Relaxed structures from a DFT study of SiHF3 adsorbed on Si-terminated tetragonal WSi2(112)

They can include metastable forms and reference structures, such as a clean host or a free molecule. Learned potentials proposed many of the starting structures, and made any amorphous part.

A slab (F3HSi61W24), relaxed in rev-vdW-DF2 with the first 48 atoms held:
89
Lattice="12.8777 0 0 -3.2607 9.6582 0 0 0 27.5" pbc="T T F"
Si 3.079 3.092 6
Si 9.518 3.092 6
Si -0.154 6.311 6
Si 6.285 6.311 6
Si 3.051 9.531 6
Si 9.49 9.531 6
Si 5.51 2.3 6.67
Si 11.949 2.3 6.67
Si 2.276 5.519 6.67
Si 8.715 5.519 6.67
Si -0.957 8.739 6.67
Si 5.482 8.739 6.67
W 1.479 1.485 7.322
W 7.918 1.485 7.322
W 4.685 4.705 7.322
W 11.124 4.705 7.322
W 1.451 7.924 7.322
W 7.89 7.924 7.322
Si 3.887 0.671 7.973
Si 10.326 0.671 7.973
Si 0.654 3.89 7.973
Si 7.093 3.89 7.973
Si 3.86 7.109 7.973
Si 10.299 7.109 7.973
Si 3.085 3.098 8.643
Si 9.524 3.098 8.643
Si -0.148 6.317 8.643
Si 6.29 6.317 8.643
Si 3.057 9.537 8.643
Si 9.496 9.537 8.643
W 5.493 2.283 9.294
W 11.932 2.283 9.294
W 2.26 5.503 9.294
W 8.699 5.503 9.294
W -0.973 8.722 9.294
W 5.465 8.722 9.294
Si 1.462 1.468 9.946
Si 7.901 1.468 9.946
Si 4.668 4.688 9.946
Si 11.107 4.688 9.946
Si 1.435 7.907 9.946
Si 7.874 7.907 9.946
Si 3.893 0.676 10.616
Si 10.332 0.676 10.616
Si 0.66 3.896 10.616
Si 7.099 3.896 10.616
Si 3.866 7.115 10.616
Si 10.304 7.115 10.616
W 3.077 3.09 11.273
W 9.516 3.089 11.27
W -0.156 6.309 11.271
W 6.283 6.309 11.271
W 3.049 9.529 11.271
W 9.488 9.528 11.271
Si 5.504 2.299 11.883
Si 11.943 2.299 11.88
Si 2.272 5.518 11.876
Si 8.711 5.518 11.882
Si -0.962 8.738 11.881
Si 5.477 8.739 11.877
Si 1.465 1.457 12.764
Si 7.902 1.456 12.764
Si 4.671 4.676 12.766
Si 11.109 4.675 12.764
Si 1.436 7.896 12.761
Si 7.878 7.896 12.761
W 3.917 0.703 13.177
W 10.356 0.704 13.177
W 0.683 3.923 13.176
W 7.124 3.923 13.176
W 3.889 7.143 13.175
W 10.329 7.142 13.178
Si 3.088 3.057 13.891
Si 9.527 3.053 13.886
Si -0.148 6.275 13.887
Si 6.295 6.275 13.883
Si 3.058 9.491 13.889
Si 9.499 9.493 13.887
Si -0.737 2.221 14.386
Si 5.704 2.218 14.389
Si 8.906 5.44 14.39
Si 2.443 5.459 14.374
Si -0.77 8.665 14.387
Si 5.669 8.664 14.379
H 5.192 4.834 16.478
F 4.878 7.15 17.427
Si 4.662 5.588 17.622
F 3.108 5.323 17.812
F 5.397 5.16 18.959

A slab (F3HSi61W24), relaxed in rev-vdW-DF2 with the first 48 atoms held:
89
Lattice="12.8777 0 0 -3.2607 9.6582 0 0 0 27.5" pbc="T T F"
Si 3.079 3.092 6
Si 9.518 3.092 6
Si -0.154 6.311 6
Si 6.285 6.311 6
Si 3.051 9.531 6
Si 9.49 9.531 6
Si 5.51 2.3 6.67
Si 11.949 2.3 6.67
Si 2.276 5.519 6.67
Si 8.715 5.519 6.67
Si -0.957 8.739 6.67
Si 5.482 8.739 6.67
W 1.479 1.485 7.322
W 7.918 1.485 7.322
W 4.685 4.705 7.322
W 11.124 4.705 7.322
W 1.451 7.924 7.322
W 7.89 7.924 7.322
Si 3.887 0.671 7.973
Si 10.326 0.671 7.973
Si 0.654 3.89 7.973
Si 7.093 3.89 7.973
Si 3.86 7.109 7.973
Si 10.299 7.109 7.973
Si 3.085 3.098 8.643
Si 9.524 3.098 8.643
Si -0.148 6.317 8.643
Si 6.29 6.317 8.643
Si 3.057 9.537 8.643
Si 9.496 9.537 8.643
W 5.493 2.283 9.294
W 11.932 2.283 9.294
W 2.26 5.503 9.294
W 8.699 5.503 9.294
W -0.973 8.722 9.294
W 5.465 8.722 9.294
Si 1.462 1.468 9.946
Si 7.901 1.468 9.946
Si 4.668 4.688 9.946
Si 11.107 4.688 9.946
Si 1.435 7.907 9.946
Si 7.874 7.907 9.946
Si 3.893 0.676 10.616
Si 10.332 0.676 10.616
Si 0.66 3.896 10.616
Si 7.099 3.896 10.616
Si 3.866 7.115 10.616
Si 10.304 7.115 10.616
W 3.077 3.09 11.271
W 9.516 3.09 11.271
W -0.156 6.309 11.271
W 6.282 6.309 11.271
W 3.05 9.528 11.273
W 9.489 9.528 11.27
Si 5.505 2.298 11.876
Si 11.944 2.298 11.882
Si 2.271 5.519 11.881
Si 8.71 5.519 11.878
Si -0.962 8.738 11.88
Si 5.477 8.738 11.883
Si 1.464 1.456 12.764
Si 7.904 1.456 12.766
Si 4.669 4.677 12.761
Si 11.111 4.676 12.761
Si 1.438 7.896 12.764
Si 7.875 7.895 12.764
W 3.916 0.704 13.176
W 10.357 0.703 13.176
W 0.684 3.923 13.178
W 7.122 3.923 13.174
W 3.889 7.142 13.177
W 10.329 7.142 13.177
Si 3.085 3.056 13.887
Si 9.528 3.056 13.883
Si -0.146 6.273 13.887
Si 6.292 6.272 13.889
Si 3.06 9.495 13.891
Si 9.499 9.492 13.886
Si -0.739 2.221 14.39
Si 5.675 2.239 14.372
Si 2.463 5.446 14.387
Si 8.901 5.445 14.38
Si -0.765 8.661 14.385
Si 5.674 8.659 14.39
H 8.457 1.673 16.503
F 7.987 3.969 17.439
Si 7.85 2.398 17.628
F 6.307 2.048 17.77
F 8.564 2.01 18.989

A slab (F3HSi61W24), relaxed in rev-vdW-DF2 with the first 48 atoms held:
89
Lattice="12.8777 0 0 -3.2607 9.6582 0 0 0 27.5" pbc="T T F"
Si 3.079 3.092 6
Si 9.518 3.092 6
Si -0.154 6.311 6
Si 6.285 6.311 6
Si 3.051 9.531 6
Si 9.49 9.531 6
Si 5.51 2.3 6.67
Si 11.949 2.3 6.67
Si 2.276 5.519 6.67
Si 8.715 5.519 6.67
Si -0.957 8.739 6.67
Si 5.482 8.739 6.67
W 1.479 1.485 7.322
W 7.918 1.485 7.322
W 4.685 4.705 7.322
W 11.124 4.705 7.322
W 1.451 7.924 7.322
W 7.89 7.924 7.322
Si 3.887 0.671 7.973
Si 10.326 0.671 7.973
Si 0.654 3.89 7.973
Si 7.093 3.89 7.973
Si 3.86 7.109 7.973
Si 10.299 7.109 7.973
Si 3.085 3.098 8.643
Si 9.524 3.098 8.643
Si -0.148 6.317 8.643
Si 6.29 6.317 8.643
Si 3.057 9.537 8.643
Si 9.496 9.537 8.643
W 5.493 2.283 9.294
W 11.932 2.283 9.294
W 2.26 5.503 9.294
W 8.699 5.503 9.294
W -0.973 8.722 9.294
W 5.465 8.722 9.294
Si 1.462 1.468 9.946
Si 7.901 1.468 9.946
Si 4.668 4.688 9.946
Si 11.107 4.688 9.946
Si 1.435 7.907 9.946
Si 7.874 7.907 9.946
Si 3.893 0.676 10.616
Si 10.332 0.676 10.616
Si 0.66 3.896 10.616
Si 7.099 3.896 10.616
Si 3.866 7.115 10.616
Si 10.304 7.115 10.616
W 3.077 3.09 11.271
W 9.516 3.09 11.271
W -0.157 6.309 11.272
W 6.283 6.309 11.272
W 3.05 9.528 11.27
W 9.488 9.528 11.271
Si 5.505 2.298 11.883
Si 11.943 2.299 11.88
Si 2.269 5.521 11.876
Si 8.71 5.518 11.881
Si -0.961 8.737 11.882
Si 5.477 8.739 11.878
Si 1.464 1.455 12.76
Si 7.905 1.458 12.761
Si 4.673 4.673 12.757
Si 11.11 4.675 12.764
Si 1.436 7.895 12.767
Si 7.877 7.893 12.761
W 3.918 0.704 13.176
W 10.357 0.704 13.178
W 0.684 3.923 13.176
W 7.123 3.923 13.178
W 3.89 7.143 13.175
W 10.328 7.143 13.177
Si 3.087 3.046 13.888
Si 9.527 3.052 13.887
Si -0.146 6.272 13.891
Si 6.291 6.268 13.89
Si 3.063 9.493 13.881
Si 9.498 9.491 13.887
Si -0.731 2.218 14.385
Si 5.705 2.216 14.392
Si 2.489 5.422 14.369
Si 8.912 5.437 14.386
Si 5.688 8.649 14.38
Si -0.772 8.665 14.39
H 1.77 8.598 16.512
F 3.969 7.771 17.436
F 1.843 6.33 17.608
Si 2.39 7.822 17.594
F 2.063 8.472 19.002

A slab (F3HSi61W24), relaxed in rev-vdW-DF2 with the first 48 atoms held:
89
Lattice="12.8777 0 0 -3.2607 9.6582 0 0 0 27.5" pbc="T T F"
Si 3.079 3.092 6
Si 9.518 3.092 6
Si -0.154 6.311 6
Si 6.285 6.311 6
Si 3.051 9.531 6
Si 9.49 9.531 6
Si 5.51 2.3 6.67
Si 11.949 2.3 6.67
Si 2.276 5.519 6.67
Si 8.715 5.519 6.67
Si -0.957 8.739 6.67
Si 5.482 8.739 6.67
W 1.479 1.485 7.322
W 7.918 1.485 7.322
W 4.685 4.705 7.322
W 11.124 4.705 7.322
W 1.451 7.924 7.322
W 7.89 7.924 7.322
Si 3.887 0.671 7.973
Si 10.326 0.671 7.973
Si 0.654 3.89 7.973
Si 7.093 3.89 7.973
Si 3.86 7.109 7.973
Si 10.299 7.109 7.973
Si 3.085 3.098 8.643
Si 9.524 3.098 8.643
Si -0.148 6.317 8.643
Si 6.29 6.317 8.643
Si 3.057 9.537 8.643
Si 9.496 9.537 8.643
W 5.493 2.283 9.294
W 11.932 2.283 9.294
W 2.26 5.503 9.294
W 8.699 5.503 9.294
W -0.973 8.722 9.294
W 5.465 8.722 9.294
Si 1.462 1.468 9.946
Si 7.901 1.468 9.946
Si 4.668 4.688 9.946
Si 11.107 4.688 9.946
Si 1.435 7.907 9.946
Si 7.874 7.907 9.946
Si 3.893 0.676 10.616
Si 10.332 0.676 10.616
Si 0.66 3.896 10.616
Si 7.099 3.896 10.616
Si 3.866 7.115 10.616
Si 10.304 7.115 10.616
W 3.078 3.09 11.27
W 9.516 3.09 11.27
W -0.156 6.309 11.27
W 6.282 6.309 11.269
W 3.05 9.529 11.27
W 9.488 9.529 11.268
Si 5.505 2.299 11.881
Si 11.943 2.299 11.884
Si 2.271 5.519 11.881
Si 8.71 5.519 11.88
Si -0.961 8.738 11.88
Si 5.478 8.737 11.88
Si 1.464 1.458 12.764
Si 7.903 1.457 12.763
Si 4.671 4.677 12.765
Si 11.109 4.675 12.765
Si 1.436 7.895 12.765
Si 7.874 7.894 12.768
W 3.917 0.704 13.177
W 10.357 0.703 13.177
W 0.684 3.923 13.177
W 7.123 3.923 13.177
W 3.89 7.143 13.177
W 10.329 7.143 13.176
Si 3.088 3.055 13.886
Si 9.527 3.055 13.886
Si -0.146 6.276 13.886
Si 6.294 6.277 13.885
Si 3.059 9.495 13.885
Si 9.502 9.496 13.878
Si -0.743 2.226 14.394
Si 5.694 2.228 14.388
Si 2.461 5.446 14.387
Si 8.899 5.448 14.385
Si -0.78 8.671 14.385
Si 5.657 8.67 14.385
F 7.548 7.484 17.22
F 9.524 9.128 17.189
H 10.431 0.303 17.5
Si 8.086 8.858 17.808
F 8.256 8.683 19.374
